Relaxed point defects in La3P2N (Pnma)

Each is one defect in a periodic cell, named by the atoms that it adds and removes. Nearby atoms may have rearranged, and its site needn't be the most stable one. Unless it was free, the lattice is the bulk crystal's, which may come from another functional.

One interstitial P atom (La36N12P25, charge +2, atomic moments summing to 0.5 μB), loosely relaxed in r2SCAN:
73
Lattice="11.6893 0 0 0 12.6275 0 0 0 12.6751" pbc="T T T"
P 7.705 9.471 0.048
P 7.88 1.085 0.096
P 7.884 5.234 0.095
La 1.478 1.051 1.017
La 1.48 5.271 1.016
La 1.58 9.472 0.979
La 5.008 1.074 1.707
La 5.012 5.24 1.71
La 5.077 9.473 1.684
P 10.51 9.477 2.109
La 8.492 7.109 2.314
La 8.491 11.835 2.309
La 8.549 3.159 2.412
P 11.615 3.158 2.443
P 11.586 7.357 2.504
P 11.582 11.588 2.506
N 2.914 1.022 2.707
N 2.918 5.294 2.705
N 2.921 9.472 2.726
N 9.256 9.472 3.249
N 8.76 1.085 3.653
N 8.759 5.231 3.659
La 2.689 3.158 3.944
P 5.758 3.154 3.938
P 5.882 7.401 3.904
P 5.88 11.541 3.905
La 2.786 7.364 3.953
La 2.786 11.576 3.954
La 10.888 1.074 4.667
La 10.886 5.244 4.669
La 11.17 9.471 4.929
La 7.604 9.47 5.116
La 7.315 1.072 5.357
La 7.309 5.234 5.359
P 2.032 1.051 6.227
P 2.032 5.268 6.229
P 2.13 9.471 6.271
P 9.597 7.42 6.405
P 9.603 11.525 6.407
P 9.62 3.158 6.47
La 4.306 3.159 7.347
La 4.359 7.374 7.354
La 4.356 11.574 7.357
La 0.777 3.158 8.111
La 0.808 11.609 8.15
La 0.808 7.339 8.152
P 5.911 1.067 8.719
P 5.91 5.254 8.717
P 5.91 9.475 8.712
La 8.941 9.475 8.731
La 8.973 1.058 8.758
La 8.973 5.266 8.755
N 2.896 3.16 9.059
N 2.919 7.363 9.052
N 2.918 11.58 9.055
N 8.744 3.161 9.979
N 8.75 7.365 9.973
N 8.75 11.579 9.97
P 0.051 1.041 10.323
La 3.128 1.062 10.295
P 0.051 5.28 10.321
La 3.13 5.256 10.296
P 0.068 9.476 10.264
La 3.143 9.47 10.274
La 6.622 3.163 10.904
La 6.603 7.364 10.916
La 6.605 11.577 10.918
La 10.17 3.161 11.684
La 10.154 7.432 11.671
La 10.149 11.515 11.672
P 3.718 3.157 12.598
P 3.746 7.363 12.585
P 3.745 11.577 12.581

One interstitial La atom (La37N12P24, charge +3), relaxed in r2SCAN:
73
Lattice="11.6893 0 0 0 12.6275 0 0 0 12.6751" pbc="T T T"
P 7.894 1.082 0.112
P 7.893 5.24 0.113
La 1.847 9.477 0.924
La 1.49 1.09 1.004
La 1.491 5.238 1.004
La 10.152 9.473 1.545
La 5.012 1.087 1.692
La 5.009 5.228 1.694
La 5.23 9.472 1.764
La 8.554 3.158 2.405
P 11.62 3.161 2.444
La 8.427 7.009 2.472
P 11.686 7.34 2.463
P 11.687 11.606 2.451
La 8.427 11.938 2.466
N 2.924 1.043 2.691
N 2.923 5.272 2.691
N 3.102 9.473 2.698
N 8.956 9.469 3.443
N 8.758 1.139 3.709
N 8.758 5.178 3.713
La 2.711 3.158 3.943
P 5.767 3.156 3.933
La 2.777 7.356 3.941
La 2.773 11.591 3.94
P 5.842 7.334 3.953
P 5.839 11.609 3.954
La 10.92 1.086 4.684
La 10.919 5.228 4.686
La 10.995 9.468 4.876
La 7.446 9.472 5.253
La 7.291 1.122 5.417
La 7.29 5.189 5.419
P 2.041 1.038 6.219
P 2.045 5.276 6.219
P 2.048 9.471 6.208
P 9.587 7.388 6.403
P 9.586 11.557 6.397
P 9.654 3.158 6.469
La 4.303 3.16 7.324
La 4.337 7.372 7.32
La 4.335 11.575 7.32
La 0.79 3.157 8.063
La 0.801 7.349 8.103
La 0.799 11.594 8.104
P 5.905 1.066 8.693
La 8.962 1.089 8.687
La 8.959 5.226 8.688
P 5.901 5.254 8.695
P 5.909 9.474 8.697
La 8.946 9.474 8.738
N 2.914 3.157 9.042
N 2.911 7.372 9.024
N 2.91 11.57 9.023
N 8.741 7.321 9.909
N 8.74 11.624 9.907
N 8.726 3.157 9.959
P 0.056 1.094 10.229
P 0.053 5.224 10.226
La 3.141 9.47 10.238
La 3.116 1.061 10.265
La 3.115 5.252 10.265
P 0.038 9.473 10.343
La 6.614 3.16 10.897
La 6.597 7.342 10.868
La 6.597 11.603 10.868
La 10.172 7.253 11.552
La 10.171 11.689 11.551
La 10.158 3.158 11.653
P 3.739 3.154 12.556
P 3.845 7.367 12.556
P 7.838 9.474 12.615
P 3.85 11.569 12.554

N in place of one La atom (La35N13P24, charge +2), loosely relaxed in r2SCAN:
72
Lattice="11.6893 0 0 0 12.6275 0 0 0 12.6751" pbc="T T T"
P 8.302 1.055 0.006
P 7.837 5.243 0.134
P 7.83 9.49 0.136
P 3.858 2.576 0.192
P 3.788 12.128 0.203
La 1.002 1.05 0.856
La 1.497 5.301 1.037
La 1.506 9.439 1.037
N 3.626 1.052 1.136
La 5.122 5.234 1.878
La 5.125 9.488 1.88
N 3.02 1.068 2.299
La 8.475 3.107 2.409
P 11.636 3.156 2.44
La 8.606 7.363 2.394
P 11.678 7.365 2.412
La 8.474 11.62 2.409
P 11.644 11.57 2.441
N 2.951 5.246 2.697
N 2.953 9.482 2.704
N 8.798 5.259 3.631
N 8.798 9.468 3.628
N 8.703 1.051 3.656
La 2.779 3.168 3.886
P 5.793 7.362 3.937
La 2.792 11.571 3.873
La 2.726 7.366 3.969
P 5.747 3.278 4.115
P 5.758 11.44 4.114
La 10.901 5.24 4.607
La 10.9 9.491 4.605
La 10.818 1.048 4.687
La 7.22 1.044 5.315
La 7.407 5.274 5.36
La 7.41 9.447 5.364
P 2.097 1.052 6.144
P 2.095 5.254 6.207
P 2.092 9.476 6.202
P 9.682 7.362 6.442
P 9.657 3.153 6.475
P 9.657 11.574 6.475
La 4.38 3.192 7.33
La 4.402 7.367 7.297
La 4.379 11.552 7.321
La 0.775 7.367 7.965
La 0.827 3.172 8.057
La 0.827 11.563 8.054
P 5.934 1.053 8.724
La 8.98 1.053 8.742
La 8.958 5.284 8.709
La 8.954 9.45 8.708
P 5.887 5.279 8.786
P 5.887 9.46 8.784
N 2.921 7.374 8.991
N 2.936 3.186 9.067
N 2.936 11.544 9.059
N 8.739 3.201 9.946
N 8.731 11.53 9.948
N 8.768 7.369 9.982
La 3.151 1.048 10.197
P 0.086 5.286 10.212
La 3.105 5.36 10.176
P 0.082 9.447 10.217
La 3.107 9.381 10.184
P 0.113 1.052 10.341
La 6.694 3.112 10.947
La 6.692 11.622 10.95
La 6.654 7.365 10.983
La 10.167 3.211 11.638
La 10.216 7.363 11.633
La 10.166 11.525 11.637
P 3.789 7.364 12.589

N in place of one La atom (La35N13P24, charge -2), loosely relaxed in r2SCAN:
72
Lattice="11.6893 0 0 0 12.6275 0 0 0 12.6751" pbc="T T T"
P 7.912 1.068 0.102
P 7.918 5.292 0.093
P 7.942 9.472 0.086
La 1.44 5.213 0.983
La 1.467 9.696 1.03
La 5.021 1.102 1.558
La 5.029 5.29 1.662
La 5.057 9.488 1.686
N 2.926 0.126 2.133
P 11.621 7.405 2.338
La 8.535 3.193 2.383
La 8.525 7.387 2.382
La 8.526 11.568 2.386
P 11.555 3.269 2.458
P 11.498 11.49 2.558
N 2.714 1.209 2.655
N 2.9 5.277 2.657
N 2.932 9.497 2.681
N 8.753 1.074 3.6
N 8.721 5.304 3.631
N 8.69 9.451 3.638
P 5.739 3.159 3.886
La 2.64 3.291 3.925
La 2.665 7.376 3.875
P 5.733 7.366 3.918
P 5.728 11.602 3.925
La 2.637 11.386 4.091
La 10.925 1.066 4.464
La 10.834 5.273 4.595
La 10.811 9.462 4.612
La 7.336 1.075 5.276
La 7.289 5.255 5.311
La 7.262 9.488 5.319
P 2.067 1.061 6.201
P 2.041 5.294 6.205
P 1.996 9.411 6.24
P 9.586 3.169 6.438
P 9.559 11.598 6.423
P 9.594 7.368 6.478
La 4.322 7.365 7.326
La 4.313 3.123 7.386
La 4.328 11.641 7.401
La 0.765 3.155 8.023
La 0.75 11.586 8.044
La 0.771 7.355 8.086
La 8.954 1.061 8.695
P 5.902 5.258 8.724
La 8.974 5.264 8.736
P 5.906 9.481 8.707
La 8.974 9.495 8.731
P 5.876 1.073 8.803
N 2.859 3.141 9.046
N 2.897 7.356 9.01
N 2.843 11.608 9.028
N 8.796 3.171 9.971
N 8.744 7.38 9.973
N 8.818 11.585 9.961
P 11.679 1.069 10.068
P 0.063 5.255 10.283
La 3.139 5.262 10.273
P 0.063 9.489 10.281
La 3.135 9.476 10.259
La 3.004 1.05 10.405
La 6.674 3.173 10.944
La 6.638 7.387 10.932
La 6.671 11.599 10.958
La 10.247 3.103 11.648
La 10.245 11.646 11.641
La 10.179 7.383 11.671
P 4.034 11.43 12.349
P 3.965 3.255 12.455
P 3.778 7.383 12.547

N in place of one La atom (La35N13P24, charge -4), loosely relaxed in r2SCAN:
72
Lattice="11.6893 0 0 0 12.6275 0 0 0 12.6751" pbc="T T T"
P 7.882 5.262 0.093
P 7.884 9.472 0.103
La 1.729 1.054 1.007
La 1.562 5.248 0.961
La 1.561 9.484 0.967
La 5.059 5.164 1.729
La 5.065 9.573 1.733
P 11.487 3.279 2.105
P 11.484 11.453 2.103
La 8.489 3.113 2.352
La 8.568 7.363 2.365
P 11.672 7.366 2.376
La 8.478 11.625 2.365
N 2.981 5.272 2.693
N 2.985 9.464 2.69
N 2.91 1.051 2.907
N 1.593 1.051 3.445
N 8.786 1.055 3.527
N 8.809 5.262 3.595
N 8.807 9.464 3.592
La 2.779 7.366 3.898
P 5.841 7.363 3.881
La 2.807 3.159 3.972
La 2.808 11.572 3.976
P 5.836 3.244 4.17
P 5.831 11.484 4.18
La 11.173 1.049 4.292
La 10.93 5.227 4.478
La 10.926 9.502 4.481
La 7.5 1.044 5.294
La 7.422 5.303 5.329
La 7.418 9.417 5.325
P 2.076 5.275 6.183
P 2.076 9.464 6.185
P 9.736 3.156 6.424
P 9.735 7.368 6.421
P 9.745 11.579 6.436
P 2.319 1.053 6.477
La 4.449 3.139 7.349
La 4.388 7.366 7.338
La 4.46 11.598 7.345
La 0.868 3.152 8.009
La 0.83 7.367 8.004
La 0.872 11.583 8.016
La 9.016 5.237 8.712
La 9.017 9.495 8.713
P 5.955 1.051 8.82
La 9.017 1.056 8.753
P 5.954 5.276 8.755
P 5.952 9.462 8.754
N 2.961 3.233 9.02
N 2.948 7.366 8.972
N 2.972 11.5 9.018
N 8.783 3.2 9.961
N 8.797 7.364 9.964
N 8.779 11.536 9.953
La 3.136 1.048 10.208
P 0.081 1.058 10.178
P 0.082 5.287 10.213
P 0.083 9.451 10.213
La 3.166 5.247 10.259
La 3.162 9.481 10.257
La 6.667 7.371 10.942
La 6.706 3.122 10.98
La 6.708 11.606 10.986
La 10.228 7.368 11.619
La 10.286 3.142 11.673
La 10.278 11.595 11.664
P 3.668 3.235 12.481
P 3.672 11.495 12.48
P 8.186 1.053 12.626
P 3.873 7.369 12.557

N in place of one La atom (La35N13P24, charge +1, atomic moments summing to 0.6 μB), loosely relaxed in r2SCAN:
72
Lattice="11.6893 0 0 0 12.6275 0 0 0 12.6751" pbc="T T T"
P 8.289 1.053 0.008
P 7.855 5.239 0.131
P 7.85 9.493 0.134
P 3.764 2.628 0.184
P 3.746 12.098 0.207
La 1.082 1.054 0.874
La 1.512 5.27 1.046
La 1.51 9.464 1.047
N 3.626 1.059 1.139
La 5.131 5.225 1.867
La 5.134 9.495 1.866
N 3.004 1.075 2.328
La 8.485 3.111 2.406
P 11.614 3.164 2.445
La 8.595 7.362 2.4
P 11.673 7.364 2.402
La 8.482 11.617 2.408
P 11.621 11.568 2.447
N 2.971 5.245 2.695
N 2.971 9.476 2.696
N 8.718 1.052 3.647
N 8.811 5.26 3.63
N 8.811 9.466 3.627
La 2.795 3.117 3.845
La 2.805 11.614 3.821
P 5.798 7.362 3.93
La 2.734 7.364 3.956
P 5.761 3.279 4.128
P 5.769 11.447 4.126
La 10.924 5.233 4.597
La 10.919 9.496 4.594
La 10.829 1.051 4.67
La 7.231 1.052 5.3
La 7.415 5.282 5.354
La 7.414 9.438 5.354
P 2.107 1.049 6.133
P 2.101 5.255 6.212
P 2.099 9.475 6.208
P 9.651 3.157 6.476
P 9.685 7.363 6.452
P 9.652 11.575 6.475
La 4.385 3.193 7.34
La 4.397 7.365 7.324
La 4.384 11.541 7.336
La 0.814 3.17 8.04
La 0.775 7.365 7.965
La 0.819 11.567 8.04
P 5.923 1.052 8.747
La 8.975 1.052 8.743
La 8.953 5.28 8.727
La 8.957 9.454 8.722
P 5.888 5.279 8.806
P 5.891 9.454 8.801
N 2.919 7.368 9.014
N 2.918 3.189 9.056
N 2.921 11.543 9.053
N 8.72 3.202 9.957
N 8.751 7.369 9.993
N 8.716 11.528 9.958
La 3.125 1.051 10.203
P 0.081 5.287 10.209
La 3.106 5.338 10.198
P 0.08 9.448 10.21
La 3.108 9.395 10.196
P 0.081 1.052 10.267
La 6.682 3.105 10.971
La 6.641 7.364 11.002
La 6.68 11.622 10.969
La 10.184 3.191 11.621
La 10.22 7.365 11.623
La 10.182 11.544 11.622
P 3.781 7.364 12.584

N in place of one La atom (La35N13P24, charge -1, atomic moments summing to 0.6 μB), loosely relaxed in r2SCAN:
72
Lattice="11.6893 0 0 0 12.6275 0 0 0 12.6751" pbc="T T T"
P 7.874 1.068 0.114
P 7.929 5.286 0.089
P 7.949 9.467 0.085
La 1.441 5.199 0.994
La 1.441 9.628 1.024
La 5.091 1.072 1.535
La 5.052 5.284 1.655
La 5.062 9.465 1.655
N 2.73 0.255 2.134
La 8.558 3.19 2.38
La 8.535 7.38 2.389
P 11.627 7.39 2.35
La 8.547 11.556 2.379
P 11.584 3.259 2.497
N 2.599 1.339 2.576
P 11.525 11.477 2.557
N 2.914 5.291 2.666
N 2.926 9.492 2.677
N 8.763 1.066 3.591
N 8.715 5.288 3.634
N 8.694 9.454 3.639
P 5.724 3.146 3.857
La 2.677 7.371 3.876
P 5.734 7.365 3.913
P 5.711 11.604 3.874
La 2.657 3.4 3.996
La 2.671 11.309 4.091
La 10.921 1.058 4.498
La 10.83 5.281 4.606
La 10.813 9.457 4.617
La 7.333 1.065 5.251
La 7.27 5.25 5.298
La 7.251 9.492 5.303
P 2.065 1.054 6.136
P 2.039 5.312 6.221
P 2.025 9.418 6.244
P 9.58 3.174 6.428
P 9.561 11.582 6.42
P 9.584 7.366 6.474
La 4.324 7.368 7.338
La 4.323 3.105 7.402
La 4.334 11.651 7.41
La 0.768 3.154 8.035
La 0.758 11.591 8.045
La 0.768 7.361 8.11
La 8.96 1.062 8.68
P 5.9 5.257 8.724
La 8.978 5.259 8.739
P 5.905 9.49 8.71
La 8.976 9.493 8.731
P 5.885 1.064 8.802
N 2.897 7.36 9.025
N 2.852 11.623 9.039
N 2.861 3.127 9.052
N 8.795 3.157 9.978
N 8.749 7.377 9.965
N 8.822 11.593 9.962
P 11.684 1.067 10.063
P 0.075 5.252 10.283
La 3.141 5.263 10.278
P 0.073 9.493 10.285
La 3.141 9.48 10.271
La 3.008 1.052 10.425
La 6.664 3.172 10.933
La 6.641 7.384 10.927
La 6.677 11.587 10.938
La 10.253 3.105 11.641
La 10.251 11.646 11.637
La 10.175 7.373 11.668
P 4.045 11.461 12.397
P 3.966 3.224 12.494
P 3.778 7.373 12.533

N in place of one La atom (La35N13P24, charge -3, atomic moments summing to 0.6 μB), loosely relaxed in r2SCAN:
72
Lattice="11.6893 0 0 0 12.6275 0 0 0 12.6751" pbc="T T T"
P 7.917 1.066 0.09
P 7.914 5.293 0.093
P 7.961 9.472 0.09
La 1.437 5.22 1
La 1.513 9.815 1.034
La 4.927 1.053 1.573
La 5.016 5.273 1.691
La 5.063 9.473 1.698
N 2.848 0.068 1.995
P 11.628 7.442 2.315
La 8.51 3.188 2.381
P 11.506 3.276 2.441
La 8.541 7.388 2.386
La 8.508 11.57 2.391
P 11.437 11.504 2.555
N 2.891 5.258 2.659
N 2.946 9.502 2.67
N 2.741 1.117 2.754
N 8.736 1.079 3.608
N 8.724 5.309 3.634
N 8.686 9.444 3.644
La 2.639 3.161 3.91
P 5.744 3.168 3.899
La 2.649 7.394 3.856
P 5.739 7.366 3.929
P 5.75 11.595 3.939
La 2.666 11.53 4.045
La 10.908 1.08 4.451
La 10.854 5.285 4.565
La 10.823 9.479 4.597
La 7.321 1.076 5.284
La 7.299 5.255 5.315
La 7.272 9.49 5.333
P 2.046 1.076 6.244
P 2.037 5.294 6.202
P 2.011 9.428 6.234
P 9.587 3.184 6.442
P 9.566 11.605 6.428
P 9.607 7.373 6.488
La 4.316 7.363 7.321
La 4.302 3.127 7.391
La 4.315 11.628 7.392
La 0.768 3.164 8.023
La 0.754 11.59 8.038
La 0.781 7.355 8.058
La 8.96 1.069 8.699
P 5.903 5.267 8.731
P 5.919 9.478 8.694
La 8.991 9.502 8.738
P 5.881 1.062 8.792
La 8.976 5.27 8.756
N 2.9 7.346 9.008
N 2.845 11.609 9.028
N 2.86 3.14 9.059
N 8.795 3.173 9.98
N 8.75 7.388 9.983
N 8.823 11.589 9.956
P 11.68 1.071 10.093
P 0.064 5.265 10.286
La 3.14 5.265 10.28
P 0.072 9.485 10.277
La 3.145 9.464 10.253
La 3.013 1.048 10.404
La 6.666 3.17 10.946
La 6.644 7.399 10.946
La 6.674 11.598 10.958
La 10.242 11.628 11.643
La 10.248 3.116 11.661
La 10.193 7.394 11.682
P 4.093 11.354 12.303
P 3.957 3.247 12.455
P 3.789 7.358 12.545

P in place of one La atom (La35N12P25, charge +2), loosely relaxed in r2SCAN:
72
Lattice="11.6893 0 0 0 12.6275 0 0 0 12.6751" pbc="T T T"
P 7.842 1.058 0.148
P 7.96 5.273 0.117
P 7.959 9.472 0.12
La 1.611 5.221 0.934
La 1.612 9.507 0.93
La 4.874 1.054 1.524
La 5.119 5.28 1.677
La 5.118 9.449 1.674
P 1.071 1.054 2.23
P 0.025 2.877 2.324
P 11.681 7.364 2.348
P 0.03 11.858 2.32
La 8.5 3.105 2.389
La 8.617 7.364 2.382
La 8.498 11.622 2.395
N 2.608 1.055 2.567
N 2.944 5.225 2.683
N 2.942 9.506 2.682
N 8.828 5.213 3.628
N 8.831 9.523 3.628
N 8.729 1.054 3.684
P 5.763 3.138 3.823
P 5.76 11.59 3.825
La 2.731 7.366 3.89
P 5.82 7.367 3.895
La 2.781 3.291 4.004
La 2.777 11.439 4.001
La 10.884 5.294 4.66
La 10.885 9.428 4.663
La 10.761 1.046 4.85
La 7.196 1.052 5.29
La 7.329 5.243 5.29
La 7.331 9.488 5.293
P 2.027 1.054 6.153
P 2.063 5.265 6.183
P 2.063 9.467 6.185
P 9.597 3.193 6.439
P 9.635 7.365 6.392
P 9.602 11.532 6.446
La 4.369 7.368 7.308
La 4.342 3.105 7.415
La 4.341 11.636 7.41
La 0.787 3.162 8.072
La 0.815 7.363 8.09
La 0.79 11.576 8.071
La 8.95 1.054 8.705
P 5.922 5.264 8.71
La 8.983 5.254 8.742
P 5.92 9.48 8.706
La 8.979 9.483 8.749
P 5.906 1.057 8.784
N 2.932 7.367 8.996
N 2.888 3.126 9.063
N 2.891 11.607 9.063
N 8.794 3.156 9.959
N 8.771 7.365 9.962
N 8.794 11.583 9.961
P 11.679 1.056 10.073
La 3.158 5.269 10.244
La 3.158 9.467 10.248
P 0.09 5.256 10.273
P 0.092 9.479 10.272
La 2.993 1.052 10.421
La 6.656 3.164 10.934
La 6.682 7.371 10.917
La 6.654 11.571 10.934
La 10.235 3.107 11.618
La 10.24 11.622 11.617
La 10.221 7.364 11.666
P 3.947 3.262 12.503
P 3.952 11.469 12.505
P 3.717 7.364 12.588

P in place of one La atom (La35N12P25, charge -2), loosely relaxed in r2SCAN:
72
Lattice="11.6893 0 0 0 12.6275 0 0 0 12.6751" pbc="T T T"
P 7.974 1.033 0.081
P 7.912 5.259 0.109
P 7.956 9.44 0.103
P 2.353 1.977 1.008
La 1.501 5.014 1.036
La 1.429 9.486 0.998
La 5.189 0.991 1.632
La 5.044 9.441 1.697
La 5.099 5.321 1.791
N 2.984 1.191 2.392
La 8.545 3.197 2.409
P 11.631 7.32 2.379
La 8.557 7.365 2.411
La 8.575 11.533 2.376
P 11.544 11.479 2.459
P 11.442 3.227 2.622
N 2.901 9.495 2.643
N 2.962 5.266 2.684
N 8.727 1.029 3.603
N 8.706 5.307 3.666
N 8.747 9.439 3.654
La 2.631 11.671 3.714
La 2.671 3.158 3.85
P 5.763 3.141 3.92
La 2.656 7.377 3.896
P 5.734 11.569 3.89
P 5.737 7.378 3.981
La 10.87 1.056 4.521
La 10.868 5.251 4.616
La 10.881 9.467 4.598
La 7.314 1.037 5.283
La 7.317 9.499 5.337
La 7.308 5.247 5.354
P 2.063 1.026 6.115
P 2.054 5.258 6.225
P 2.064 9.461 6.205
P 9.576 11.551 6.44
P 9.554 3.15 6.453
P 9.615 7.366 6.497
La 4.332 7.353 7.335
La 4.302 3.089 7.424
La 4.284 11.624 7.385
La 0.782 3.133 8.043
La 0.787 7.363 8.042
La 0.767 11.575 8.015
La 8.946 1.026 8.701
P 5.895 9.47 8.72
P 5.872 1.036 8.814
P 5.88 5.241 8.77
La 8.979 5.236 8.76
La 8.983 9.459 8.756
N 2.897 7.344 9.03
N 2.852 3.099 9.092
N 2.843 11.61 9.067
P 11.655 1.034 10.037
N 8.783 3.14 10.008
N 8.748 7.34 9.993
N 8.806 11.548 9.978
P 0.063 5.224 10.273
La 3.112 5.287 10.267
P 0.079 9.454 10.274
La 3.149 9.47 10.273
La 2.945 1.002 10.535
La 6.679 3.135 10.944
La 6.668 11.564 10.943
La 6.639 7.36 10.962
La 10.263 11.62 11.648
La 10.254 3.047 11.661
La 10.192 7.338 11.675
P 3.796 7.321 12.54
P 4.04 11.426 12.483
P 3.992 3.171 12.615

P in place of one La atom (La35N12P25, charge -4), loosely relaxed in r2SCAN:
72
Lattice="11.6893 0 0 0 12.6275 0 0 0 12.6751" pbc="T T T"
P 7.95 1.053 0.131
P 7.85 5.249 0.128
P 7.851 9.482 0.122
La 1.64 1.044 0.754
La 1.531 5.242 0.999
La 1.539 9.492 0.997
La 5.082 5.26 1.749
La 5.133 1.052 1.786
La 5.084 9.47 1.752
P 11.628 3.145 2.382
La 8.559 3.153 2.414
La 8.57 7.365 2.394
P 11.622 7.368 2.371
La 8.563 11.576 2.409
P 11.631 11.59 2.386
N 2.972 1.052 2.626
N 2.941 5.246 2.692
N 2.943 9.481 2.696
N 8.782 1.049 3.629
N 8.768 5.271 3.632
N 8.774 9.458 3.634
La 2.703 3.123 3.888
La 2.698 7.363 3.923
La 2.706 11.601 3.889
P 5.798 3.176 3.963
P 5.789 7.362 3.97
P 5.802 11.549 3.962
La 10.887 1.052 4.575
La 10.908 5.247 4.602
La 10.915 9.477 4.599
La 7.362 5.255 5.335
La 7.367 9.47 5.335
La 7.329 1.048 5.37
P 1.941 5.298 6.105
P 1.944 9.441 6.106
P 2.067 1.056 6.209
P 9.643 3.175 6.435
P 9.639 11.557 6.429
P 9.608 7.365 6.452
La 4.312 7.365 7.348
La 4.301 3.145 7.353
La 4.303 11.592 7.353
La 0.764 7.366 8.006
La 0.805 3.117 8.177
La 0.812 11.624 8.18
P 6.12 1.059 8.417
La 9.01 1.057 8.711
La 8.917 5.243 8.761
P 5.878 5.278 8.762
P 5.876 9.455 8.765
La 8.915 9.501 8.755
N 2.85 3.535 8.875
N 2.857 11.209 8.88
N 2.858 7.367 8.987
N 8.663 3.173 9.966
N 8.72 7.37 9.993
N 8.653 11.562 9.968
P 11.574 1.053 10.34
P 0.005 5.27 10.282
La 3.114 5.298 10.311
La 3.109 9.435 10.31
P 0.002 9.468 10.278
La 6.48 2.999 10.872
La 6.469 11.743 10.863
La 6.614 7.365 10.973
La 10.069 3.147 11.674
La 10.167 7.368 11.665
La 10.062 11.59 11.674
P 3.986 1.068 11.767
P 3.862 3.289 12.611
P 3.796 7.362 12.591
P 3.841 11.428 12.613

P in place of one La atom (La35N12P25, charge +1, atomic moments summing to 0.5 μB), loosely relaxed in r2SCAN:
72
Lattice="11.6893 0 0 0 12.6275 0 0 0 12.6751" pbc="T T T"
P 7.868 1.056 0.137
P 7.959 5.275 0.118
P 7.96 9.466 0.117
La 1.583 5.2 0.955
La 1.582 9.523 0.953
La 4.832 1.054 1.544
La 5.105 5.281 1.685
La 5.103 9.449 1.682
P 1.147 1.053 1.987
P 11.673 7.365 2.346
P 0.012 2.912 2.392
La 8.517 3.109 2.379
La 8.606 7.365 2.391
La 8.514 11.616 2.381
P 0.013 11.819 2.383
N 2.634 1.053 2.628
N 2.942 5.224 2.684
N 2.94 9.504 2.683
N 8.819 5.22 3.623
N 8.82 9.513 3.621
N 8.737 1.051 3.658
P 5.759 3.132 3.836
P 5.753 11.594 3.836
La 2.723 7.364 3.891
P 5.811 7.366 3.909
La 2.746 3.25 3.992
La 2.736 11.478 3.99
La 10.885 5.275 4.642
La 10.885 9.45 4.646
La 10.81 1.047 4.752
La 7.239 1.047 5.287
La 7.339 5.236 5.291
La 7.339 9.495 5.291
P 2.053 1.053 6.181
P 2.059 5.271 6.189
P 2.059 9.462 6.19
P 9.601 3.183 6.439
P 9.649 7.366 6.408
P 9.604 11.545 6.443
La 4.371 7.369 7.317
La 4.336 3.114 7.413
La 4.339 11.625 7.409
La 0.792 3.161 8.062
La 0.816 7.366 8.084
La 0.795 11.578 8.061
La 8.944 1.054 8.702
P 5.916 5.262 8.725
La 8.98 5.254 8.739
P 5.917 9.479 8.723
La 8.98 9.489 8.745
P 5.886 1.057 8.799
N 2.936 7.367 9.003
N 2.888 3.128 9.069
N 2.891 11.606 9.067
N 8.793 3.162 9.964
N 8.767 7.368 9.966
N 8.795 11.578 9.969
P 11.677 1.057 10.069
P 0.083 5.254 10.27
La 3.154 5.271 10.259
P 0.084 9.483 10.271
La 3.153 9.466 10.258
La 2.991 1.052 10.431
La 6.678 7.368 10.93
La 6.664 3.158 10.952
La 6.662 11.58 10.951
La 10.241 3.105 11.624
La 10.247 11.633 11.626
La 10.218 7.367 11.661
P 3.957 3.275 12.49
P 3.963 11.456 12.492
P 3.721 7.365 12.585

P in place of one La atom (La35N12P25, charge -1, atomic moments summing to 0.5 μB), loosely relaxed in r2SCAN:
72
Lattice="11.6893 0 0 0 12.6275 0 0 0 12.6751" pbc="T T T"
P 7.951 1.038 0.094
P 7.891 5.263 0.119
P 7.953 9.439 0.106
P 2.303 1.801 1.012
La 1.474 5.161 1.049
La 1.449 9.526 0.99
La 5.208 1.001 1.653
La 5.049 9.445 1.696
La 5.088 5.305 1.783
N 2.959 1.199 2.421
La 8.569 3.195 2.399
La 8.563 7.37 2.408
P 11.633 7.364 2.384
La 8.589 11.537 2.377
P 11.569 11.505 2.469
P 11.547 3.237 2.555
N 2.949 5.264 2.7
N 2.91 9.5 2.653
N 8.748 1.046 3.599
N 8.748 9.445 3.646
N 8.739 5.29 3.659
La 2.656 11.639 3.766
P 5.77 3.139 3.897
La 2.692 3.199 3.913
La 2.672 7.399 3.912
P 5.745 11.58 3.882
P 5.748 7.359 3.96
La 10.886 1.051 4.529
La 10.878 5.26 4.623
La 10.879 9.472 4.607
La 7.332 1.041 5.281
La 7.321 5.24 5.341
La 7.315 9.493 5.326
P 2.069 1.037 6.121
P 2.072 5.259 6.228
P 2.063 9.468 6.194
P 9.569 3.156 6.444
P 9.571 11.554 6.431
P 9.622 7.362 6.486
La 4.337 7.348 7.341
La 4.314 3.076 7.445
La 4.292 11.604 7.389
La 0.779 3.133 8.029
La 0.764 11.567 8.007
La 0.788 7.358 8.05
La 8.938 1.018 8.682
P 5.895 9.466 8.726
P 5.873 1.023 8.826
P 5.877 5.234 8.777
La 8.968 5.237 8.755
La 8.972 9.46 8.752
N 2.897 7.34 9.032
N 2.852 3.096 9.099
N 2.84 11.599 9.065
P 11.65 1.038 10.036
N 8.757 3.135 9.996
N 8.745 7.34 9.986
N 8.799 11.554 9.967
P 0.054 5.224 10.273
La 3.094 5.279 10.262
P 0.076 9.458 10.266
La 3.144 9.456 10.27
La 2.948 0.98 10.481
La 6.683 3.129 10.95
La 6.666 11.555 10.944
La 6.634 7.357 10.951
La 10.242 3.059 11.64
La 10.255 11.608 11.631
La 10.185 7.351 11.667
P 3.788 7.3 12.547
P 4.015 11.452 12.494
P 3.844 3.142 12.665
